Relaxed structures from a DFT study of Zr at the Σ5 (001) twist grain boundary in fcc Cu

They can include metastable forms and reference structures, such as a clean host or a free molecule. Learned potentials proposed many of the starting structures, and made any amorphous part.

A periodic cell (Cu149Zr), relaxed in r2SCAN with the first 20 atoms held:
150
Lattice="5.6536 5.6536 0 -5.6536 5.6536 0 -2.8221 -0.5261 27.4167" pbc="T T T"
Cu 0.778 2.521 0.184
Cu -0.217 4.824 0.183
Cu -3.695 6.005 0.18
Cu 1.959 6.004 0.18
Cu -1.391 6.999 0.187
Cu 4.263 6.999 0.187
Cu 0.778 8.175 0.184
Cu -0.217 10.479 0.183
Cu -1.39 2.632 25.441
Cu -3.695 3.625 25.447
Cu -5.87 4.803 25.442
Cu -0.216 4.804 25.442
Cu -4.876 7.107 25.445
Cu 0.778 7.106 25.445
Cu -1.39 8.286 25.441
Cu -3.695 9.279 25.447
Cu -2.543 0.307 25.665
Cu -2.543 5.96 25.665
Cu -5.37 3.142 27.379
Cu 0.284 3.142 27.379
Cu -0.894 3.117 1.911
Cu -4.235 4.23 1.914
Cu 1.417 4.23 1.913
Cu -2.008 5.344 1.91
Cu 3.646 5.344 1.911
Cu -3.121 7.654 1.913
Cu 2.533 7.654 1.913
Cu -0.894 8.771 1.909
Cu 0.264 0.845 1.976
Cu 0.264 6.498 1.975
Cu -1.459 1.411 3.708
Cu 0.808 2.55 3.709
Cu -2.582 3.673 3.715
Cu 3.07 3.671 3.712
Cu -0.323 4.794 3.708
Cu -3.705 5.934 3.711
Cu 1.95 5.933 3.708
Cu -1.459 7.064 3.706
Cu 0.809 8.204 3.707
Cu -0.322 10.449 3.708
Cu 0.223 0.845 5.485
Cu -0.906 3.104 5.496
Cu -4.298 4.241 5.494
Cu 1.359 4.236 5.49
Cu -2.036 5.364 5.493
Cu 3.62 5.364 5.492
Cu 0.226 6.498 5.481
Cu -3.168 7.631 5.493
Cu 2.488 7.634 5.489
Cu -0.908 8.761 5.489
Cu -1.488 1.401 7.277
Cu 0.768 2.539 7.276
Cu -2.621 3.676 7.276
Cu 3.036 3.669 7.277
Cu -0.35 4.802 7.27
Cu -3.759 5.939 7.274
Cu 1.906 5.935 7.259
Cu -1.486 7.058 7.262
Cu 0.767 8.197 7.26
Cu -0.359 10.458 7.283
Cu -0.946 3.107 9.048
Cu 1.326 4.246 9.046
Cu -2.067 5.389 9.039
Cu -3.203 7.627 9.048
Cu 2.437 7.62 9.028
Cu -0.933 8.737 9.049
Cu -4.337 4.241 9.054
Cu 3.57 5.355 9.066
Cu -5.473 6.503 9.082
Cu 0.204 6.5 9.053
Cu -1.594 1.421 10.841
Cu 0.728 2.554 10.842
Cu -2.666 3.686 10.79
Cu -6.056 4.778 10.818
Cu -0.402 4.836 10.797
Cu -2.67 9.262 10.845
Cu 1.875 5.902 10.896
Cu -3.769 5.972 10.863
Cu -1.501 7.1 10.865
Cu 0.807 8.147 10.858
Cu -1.11 3.289 12.591
Cu -4.246 4.183 12.596
Cu 1.143 4.18 12.63
Cu -2.11 5.457 12.598
Cu -0.768 8.799 12.639
Cu 3.42 5.076 12.691
Cu 0.142 6.475 12.656
Cu -3.115 1.841 12.859
Zr -5.621 6.529 12.867
Cu -3.086 7.74 12.868
Cu -0.271 4.85 14.606
Cu -5.875 4.646 14.714
Cu -1.293 2.543 14.837
Cu -3.516 3.649 14.779
Cu 2.146 3.761 14.769
Cu -2.565 5.962 14.838
Cu 3.219 6.02 14.835
Cu 0.947 7.114 14.801
Cu -1.382 8.086 14.809
Cu -4.614 7.227 15.035
Cu 1.489 5.407 16.549
Cu -0.752 0.852 16.575
Cu -3.031 2.012 16.61
Cu 0.354 3.231 16.6
Cu -1.904 4.274 16.578
Cu -4.194 5.338 16.577
Cu -0.762 6.473 16.57
Cu 0.349 8.741 16.584
Cu -1.882 9.915 16.582
Cu -2.972 7.685 16.683
Cu -2.473 0.308 18.358
Cu -1.341 2.574 18.361
Cu -3.618 3.688 18.373
Cu 2.045 3.723 18.375
Cu -5.871 4.82 18.374
Cu -0.223 4.839 18.389
Cu -2.487 5.947 18.373
Cu -4.744 7.096 18.35
Cu 0.916 7.072 18.376
Cu -1.318 8.218 18.394
Cu -3.057 1.997 20.142
Cu -4.194 5.393 20.144
Cu -6.448 6.527 20.14
Cu -3.064 7.659 20.14
Cu -1.924 9.919 20.149
Cu -5.312 3.128 20.169
Cu 0.334 3.132 20.155
Cu -1.932 4.258 20.151
Cu 1.468 5.392 20.157
Cu -0.802 6.523 20.155
Cu -2.507 0.304 21.918
Cu -1.387 2.563 21.927
Cu -3.63 3.695 21.933
Cu -5.9 4.836 21.928
Cu -0.249 4.833 21.931
Cu -2.514 5.959 21.916
Cu -4.771 7.082 21.925
Cu 0.885 7.079 21.932
Cu -1.389 8.22 21.93
Cu -3.633 9.349 21.933
Cu -3.082 1.974 23.72
Cu -5.351 3.131 23.657
Cu 0.301 3.129 23.657
Cu -1.972 4.286 23.718
Cu -4.197 5.401 23.722
Cu 1.459 5.401 23.724
Cu -6.507 6.513 23.716
Cu -0.857 6.513 23.715
Cu -3.084 7.627 23.72
Cu -1.971 9.94 23.719

A slab (Cu149Zr), relaxed in r2SCAN with the first 20 atoms held:
150
Lattice="5.6536 5.6536 0 -5.6536 5.6536 0 0 0 38.16" pbc="T T F"
Cu 0.785 1.468 17.111
Cu -1.386 2.646 17.111
Cu 1.963 3.638 17.111
Cu -0.207 4.817 17.111
Cu 0.785 7.121 17.111
Cu -1.386 8.3 17.111
Cu 1.963 9.292 17.111
Cu -0.207 10.47 17.111
Cu -2.538 5.969 17.332
Cu 3.116 5.969 17.332
Cu 0.289 3.142 19.046
Cu 0.289 8.796 19.046
Cu -3.035 4.294 19.266
Cu 2.619 4.294 19.266
Cu -0.863 5.473 19.266
Cu 4.791 5.473 19.266
Cu -4.213 6.466 19.266
Cu 1.441 6.465 19.266
Cu -2.042 7.644 19.266
Cu 3.612 7.644 19.266
Cu 0.854 1.446 6.491
Cu -1.408 2.577 6.491
Cu -3.669 3.708 6.491
Cu 1.985 3.708 6.491
Cu -0.277 4.838 6.491
Cu -2.538 5.969 6.491
Cu 3.115 5.969 6.491
Cu 0.854 7.1 6.49
Cu -1.408 8.23 6.491
Cu -0.277 10.492 6.491
Cu -0.842 0.881 8.222
Cu 0.289 3.142 8.221
Cu -1.973 4.273 8.222
Cu 3.681 4.273 8.221
Cu -4.235 5.404 8.222
Cu 1.419 5.404 8.221
Cu -0.842 6.535 8.222
Cu -3.104 7.666 8.222
Cu 2.55 7.665 8.221
Cu 0.289 8.796 8.221
Cu 0.853 1.447 10.015
Cu -1.407 2.578 10.014
Cu -3.67 3.707 10.014
Cu 1.984 3.707 10.015
Cu -0.276 4.838 10.015
Cu -2.538 5.969 10.013
Cu 3.115 5.969 10.013
Cu 0.853 7.101 10.015
Cu -1.407 8.232 10.015
Cu -0.276 10.491 10.015
Cu -0.842 0.882 11.798
Cu 0.288 3.142 11.808
Cu -1.971 4.273 11.798
Cu 3.682 4.273 11.799
Cu -4.234 5.402 11.798
Cu 1.419 5.402 11.798
Cu -0.842 6.536 11.798
Cu -3.105 7.665 11.798
Cu 2.549 7.665 11.798
Cu 0.289 8.796 11.808
Cu 0.854 1.438 13.584
Cu -1.415 2.577 13.584
Cu -3.661 3.708 13.584
Cu 1.992 3.708 13.584
Cu -0.277 4.846 13.584
Cu -2.538 5.969 13.573
Cu 3.115 5.969 13.574
Cu 0.855 7.092 13.584
Cu -1.416 8.23 13.583
Cu -0.277 10.5 13.584
Cu 0.289 3.142 15.318
Cu 0.289 8.796 15.318
Cu -0.867 0.871 15.382
Cu -1.983 4.298 15.382
Cu 3.671 4.298 15.381
Cu -4.209 5.413 15.381
Cu 1.445 5.413 15.382
Cu -0.867 6.525 15.381
Cu -3.094 7.64 15.381
Cu 2.56 7.64 15.382
Cu -0.267 1.471 21.001
Cu 1.96 2.587 21
Cu -1.383 3.698 21.001
Cu -4.809 4.813 21
Cu 0.844 4.813 21
Cu -0.267 7.125 20.999
Cu 1.961 8.24 21.001
Cu -1.383 9.352 21
Cu -2.538 5.968 21.064
Cu 3.116 5.969 21.063
Cu -1.971 2.019 22.803
Cu 0.288 3.142 22.813
Cu -3.104 4.265 22.803
Cu 2.55 4.265 22.802
Cu -0.835 5.403 22.803
Cu 4.82 5.402 22.802
Cu -4.243 6.535 22.8
Cu 1.411 6.535 22.8
Cu -1.972 7.674 22.802
Cu 0.288 8.795 22.812
Cu -0.278 1.447 24.594
Cu 1.983 2.573 24.592
Cu -1.407 3.709 24.595
Cu -4.797 4.84 24.593
Cu 0.854 4.838 24.593
Cu -2.539 5.968 24.584
Cu 3.113 5.971 24.582
Cu -0.276 7.097 24.593
Cu 1.986 8.228 24.593
Cu -1.407 9.362 24.596
Cu -1.973 2.013 26.384
Cu 0.286 3.143 26.386
Cu -3.1 4.272 26.385
Cu 2.548 4.271 26.373
Cu -0.845 5.401 26.384
Cu 4.808 5.408 26.372
Cu -4.234 6.533 26.381
Cu 1.42 6.533 26.382
Cu -1.972 7.66 26.373
Cu 0.292 8.797 26.374
Cu -0.278 1.446 28.172
Cu 1.989 2.584 28.162
Cu -1.408 3.707 28.192
Cu -4.804 4.83 28.162
Cu 0.852 4.837 28.172
Cu -2.538 5.967 28.174
Cu 3.124 5.964 28.163
Cu -0.286 7.102 28.162
Cu 1.986 8.231 28.173
Cu -1.408 9.361 28.151
Cu -4.235 6.534 29.922
Cu 1.419 6.534 29.919
Cu -1.955 2.015 29.99
Cu 0.285 3.159 29.991
Cu -3.101 4.254 29.991
Cu 2.574 4.29 29.963
Cu -0.86 5.398 29.991
Cu 4.831 5.378 29.964
Cu -1.992 7.689 29.964
Cu 0.263 8.776 29.963
Cu -0.158 1.333 31.711
Cu 1.928 2.673 31.744
Cu 0.966 4.958 31.708
Cu 3.211 6.024 31.744
Cu -2.658 6.081 31.711
Cu -0.373 7.043 31.744
Cu 1.871 8.108 31.708
Cu -1.408 9.36 31.724
Cu 0.909 10.393 31.744
Zr -1.409 3.706 32.091

A slab (Cu149Zr), relaxed in r2SCAN with the first 20 atoms held:
150
Lattice="5.6536 5.6536 0 -5.6536 5.6536 0 0 0 38.16" pbc="T T F"
Cu 0.785 1.468 17.111
Cu -1.386 2.646 17.111
Cu 1.963 3.638 17.111
Cu -0.207 4.817 17.111
Cu 0.785 7.121 17.111
Cu -1.386 8.3 17.111
Cu 1.963 9.292 17.111
Cu -0.207 10.47 17.111
Cu -2.538 5.969 17.332
Cu 3.116 5.969 17.332
Cu 0.289 3.142 19.046
Cu 0.289 8.796 19.046
Cu -3.035 4.294 19.266
Cu 2.619 4.294 19.266
Cu -0.863 5.473 19.266
Cu 4.791 5.473 19.266
Cu -4.213 6.466 19.266
Cu 1.441 6.465 19.266
Cu -2.042 7.644 19.266
Cu 3.612 7.644 19.266
Cu 0.855 1.446 6.488
Cu -1.407 2.577 6.488
Cu -3.668 3.709 6.488
Cu 1.985 3.708 6.488
Cu -0.276 4.839 6.487
Cu -2.538 5.97 6.487
Cu 3.116 5.97 6.488
Cu 0.855 7.1 6.488
Cu -1.407 8.231 6.488
Cu -0.277 10.493 6.488
Cu -0.841 0.882 8.219
Cu 0.289 3.143 8.219
Cu -1.972 4.273 8.219
Cu 3.682 4.273 8.22
Cu -4.234 5.404 8.219
Cu 1.42 5.404 8.219
Cu -0.841 6.535 8.219
Cu -3.103 7.666 8.219
Cu 2.55 7.666 8.219
Cu 0.289 8.796 8.219
Cu 0.854 1.448 10.013
Cu -1.406 2.579 10.013
Cu -3.669 3.707 10.013
Cu 1.984 3.707 10.013
Cu -0.275 4.838 10.013
Cu -2.538 5.97 10.011
Cu 3.116 5.97 10.011
Cu 0.854 7.101 10.013
Cu -1.406 8.232 10.013
Cu -0.276 10.492 10.013
Cu -0.841 0.883 11.797
Cu 0.289 3.142 11.807
Cu -1.971 4.274 11.797
Cu 3.682 4.274 11.796
Cu -4.234 5.403 11.796
Cu 1.42 5.402 11.796
Cu -0.842 6.536 11.796
Cu -3.105 7.665 11.797
Cu 2.549 7.665 11.797
Cu 0.289 8.796 11.806
Cu 0.855 1.439 13.584
Cu -1.415 2.577 13.583
Cu -3.66 3.708 13.582
Cu 1.993 3.708 13.583
Cu -0.276 4.846 13.583
Cu -2.538 5.969 13.572
Cu 3.116 5.969 13.572
Cu 0.855 7.092 13.582
Cu -1.416 8.231 13.582
Cu -0.277 10.5 13.582
Cu 0.289 3.143 15.318
Cu 0.289 8.796 15.316
Cu -0.867 0.871 15.38
Cu -1.983 4.298 15.381
Cu 3.671 4.298 15.381
Cu -4.209 5.413 15.38
Cu 1.445 5.413 15.381
Cu -0.867 6.525 15.38
Cu -3.093 7.64 15.382
Cu 2.559 7.64 15.381
Cu -0.267 1.472 20.997
Cu 1.961 2.585 21.002
Cu -1.384 3.699 21.003
Cu -4.808 4.814 21.003
Cu 0.844 4.814 21.001
Cu -0.267 7.125 20.997
Cu 1.96 8.241 21.004
Cu -1.382 9.352 21.002
Cu -2.537 5.969 21.066
Cu 3.116 5.971 21.065
Cu -1.972 2.022 22.806
Cu 0.286 3.14 22.811
Cu -3.104 4.266 22.81
Cu 2.55 4.265 22.802
Cu -0.836 5.403 22.807
Cu 4.823 5.406 22.801
Cu -4.242 6.534 22.806
Cu 1.408 6.538 22.801
Cu -1.968 7.671 22.801
Cu 0.291 8.797 22.816
Cu -0.278 1.447 24.596
Cu 1.992 2.575 24.586
Cu -1.41 3.713 24.607
Cu -4.795 4.835 24.607
Cu 0.854 4.831 24.587
Cu -2.542 5.967 24.597
Cu 3.109 5.97 24.576
Cu -0.278 7.1 24.596
Cu 1.988 8.232 24.607
Cu -1.406 9.371 24.586
Cu -1.966 2.005 26.387
Cu 0.312 3.143 26.37
Cu -3.102 4.274 26.42
Cu 2.551 4.274 26.391
Cu -0.834 5.413 26.387
Cu 4.788 5.406 26.368
Cu -4.241 6.541 26.387
Cu 1.421 6.512 26.368
Cu -1.974 7.687 26.367
Cu 0.28 8.789 26.389
Cu -0.277 1.447 28.187
Cu 1.962 2.594 28.202
Cu -1.351 3.7 28.156
Cu 0.873 4.862 28.202
Cu -2.528 6.025 28.156
Cu 3.138 5.953 28.204
Cu -0.277 7.1 28.188
Cu 1.975 8.176 28.156
Cu -1.426 9.339 28.202
Cu 0.798 10.502 28.156
Cu -1.896 1.927 30.036
Cu 0.242 3.217 30.031
Cu 2.55 4.273 30.009
Cu 4.858 5.33 30.031
Cu -0.757 5.484 30.036
Cu -4.311 6.621 30.035
Cu 1.493 6.58 30.032
Cu -2.046 7.621 30.032
Cu 0.205 8.716 30.036
Zr -3.104 4.275 30.102
Cu -0.277 1.447 31.796
Cu 1.929 2.629 31.774
Cu 0.906 4.894 31.776
Cu 3.171 5.918 31.774
Cu -0.276 7.1 31.795
Cu -1.46 9.307 31.776
Cu -1.32 3.724 31.931
Cu -2.554 6.058 31.931
Cu 2.001 8.144 31.93
Cu 0.766 10.477 31.931

A slab (Cu150Zr), relaxed in r2SCAN with the first 20 atoms held:
151
Lattice="5.6536 5.6536 0 -5.6536 5.6536 0 0 0 38.16" pbc="T T F"
Cu 0.785 1.468 17.111
Cu -1.386 2.646 17.111
Cu 1.963 3.638 17.111
Cu -0.207 4.817 17.111
Cu 0.785 7.121 17.111
Cu -1.386 8.3 17.111
Cu 1.963 9.292 17.111
Cu -0.207 10.47 17.111
Cu -2.538 5.969 17.332
Cu 3.116 5.969 17.332
Cu 0.289 3.142 19.046
Cu 0.289 8.796 19.046
Cu -3.035 4.294 19.266
Cu 2.619 4.294 19.266
Cu -0.863 5.473 19.266
Cu 4.791 5.473 19.266
Cu -4.213 6.466 19.266
Cu 1.441 6.465 19.266
Cu -2.042 7.644 19.266
Cu 3.612 7.644 19.266
Cu 0.855 1.446 6.49
Cu -1.407 2.577 6.49
Cu -3.669 3.708 6.49
Cu 1.985 3.708 6.49
Cu -0.277 4.838 6.49
Cu -2.538 5.969 6.49
Cu 3.115 5.969 6.49
Cu 0.854 7.1 6.49
Cu -1.407 8.23 6.49
Cu -0.277 10.492 6.49
Cu -0.842 0.881 8.221
Cu 0.289 3.142 8.221
Cu -1.972 4.273 8.221
Cu 3.681 4.273 8.221
Cu -4.235 5.404 8.221
Cu 1.419 5.404 8.221
Cu -0.842 6.535 8.221
Cu -3.104 7.666 8.221
Cu 2.55 7.666 8.221
Cu 0.289 8.796 8.221
Cu 0.853 1.447 10.015
Cu -1.407 2.578 10.015
Cu -3.669 3.707 10.014
Cu 1.984 3.707 10.014
Cu -0.276 4.837 10.014
Cu -2.538 5.969 10.013
Cu 3.116 5.969 10.013
Cu 0.853 7.101 10.015
Cu -1.407 8.232 10.014
Cu -0.276 10.491 10.015
Cu -0.842 0.882 11.797
Cu 0.289 3.143 11.809
Cu -1.971 4.274 11.798
Cu 3.682 4.273 11.798
Cu -4.234 5.402 11.798
Cu 1.419 5.402 11.797
Cu -0.842 6.536 11.797
Cu -3.104 7.665 11.798
Cu 2.549 7.665 11.798
Cu 0.289 8.796 11.808
Cu 0.855 1.438 13.583
Cu -1.415 2.577 13.583
Cu -3.661 3.708 13.583
Cu 1.993 3.708 13.584
Cu -0.277 4.847 13.584
Cu -2.538 5.969 13.574
Cu 3.115 5.969 13.573
Cu 0.854 7.092 13.584
Cu -1.415 8.23 13.584
Cu -0.277 10.5 13.583
Cu 0.288 3.142 15.318
Cu 0.289 8.796 15.318
Cu -0.867 0.871 15.38
Cu -1.983 4.298 15.381
Cu 3.671 4.298 15.381
Cu -4.209 5.413 15.382
Cu 1.445 5.413 15.382
Cu -0.867 6.525 15.382
Cu -3.094 7.64 15.381
Cu 2.56 7.64 15.38
Cu -0.267 1.471 21
Cu 1.961 2.586 21
Cu -1.383 3.698 21
Cu -4.81 4.812 21
Cu 0.844 4.812 21
Cu -0.268 7.124 21.003
Cu 1.96 8.24 20.998
Cu -1.383 9.35 21.002
Cu -2.537 5.968 21.064
Cu 3.116 5.967 21.065
Cu -1.972 2.02 22.802
Cu 0.289 3.139 22.813
Cu -3.105 4.264 22.803
Cu 2.549 4.262 22.804
Cu -0.834 5.4 22.805
Cu 4.819 5.402 22.802
Cu -4.243 6.534 22.8
Cu 1.412 6.534 22.799
Cu -1.973 7.672 22.806
Cu 0.289 8.795 22.814
Cu -0.276 1.442 24.595
Cu 1.985 2.572 24.599
Cu -1.407 3.707 24.596
Cu -4.801 4.838 24.594
Cu 0.858 4.838 24.592
Cu -2.542 5.969 24.583
Cu 3.117 5.966 24.583
Cu -0.278 7.098 24.592
Cu 1.983 8.224 24.593
Cu -1.407 9.361 24.596
Cu -1.972 2.005 26.375
Cu 0.289 3.146 26.378
Cu -3.106 4.268 26.369
Cu 2.555 4.269 26.385
Cu -0.843 5.407 26.373
Cu 4.809 5.399 26.387
Cu -4.235 6.532 26.386
Cu 1.421 6.529 26.379
Cu -1.969 7.661 26.386
Cu 0.286 8.792 26.383
Cu -0.29 1.447 28.164
Cu 1.986 2.576 28.171
Cu -1.421 3.711 28.155
Cu -4.801 4.827 28.167
Cu 0.855 4.833 28.166
Cu -2.535 5.958 28.158
Cu 3.117 5.965 28.17
Cu -0.261 7.095 28.179
Cu 1.988 8.234 28.165
Cu -1.403 9.354 28.19
Cu 0.263 3.138 29.94
Cu -4.247 6.517 29.917
Cu -2.008 2.038 29.963
Cu -3.11 4.306 29.994
Cu 2.568 4.26 29.998
Cu -0.824 5.382 29.954
Cu 4.795 5.387 29.988
Cu 1.456 6.518 29.956
Cu -1.955 7.653 29.956
Cu 0.295 8.807 30.003
Cu -0.363 1.498 31.683
Cu 1.869 2.442 31.683
Cu -1.42 3.744 31.718
Cu 0.924 4.711 31.745
Cu -0.126 6.935 31.719
Cu -4.71 5.001 31.816
Cu -2.431 6.048 31.75
Cu 3.03 6.074 31.816
Cu 1.922 8.334 31.76
Zr -1.414 9.256 32.099
Cu 4.866 5.714 33.48
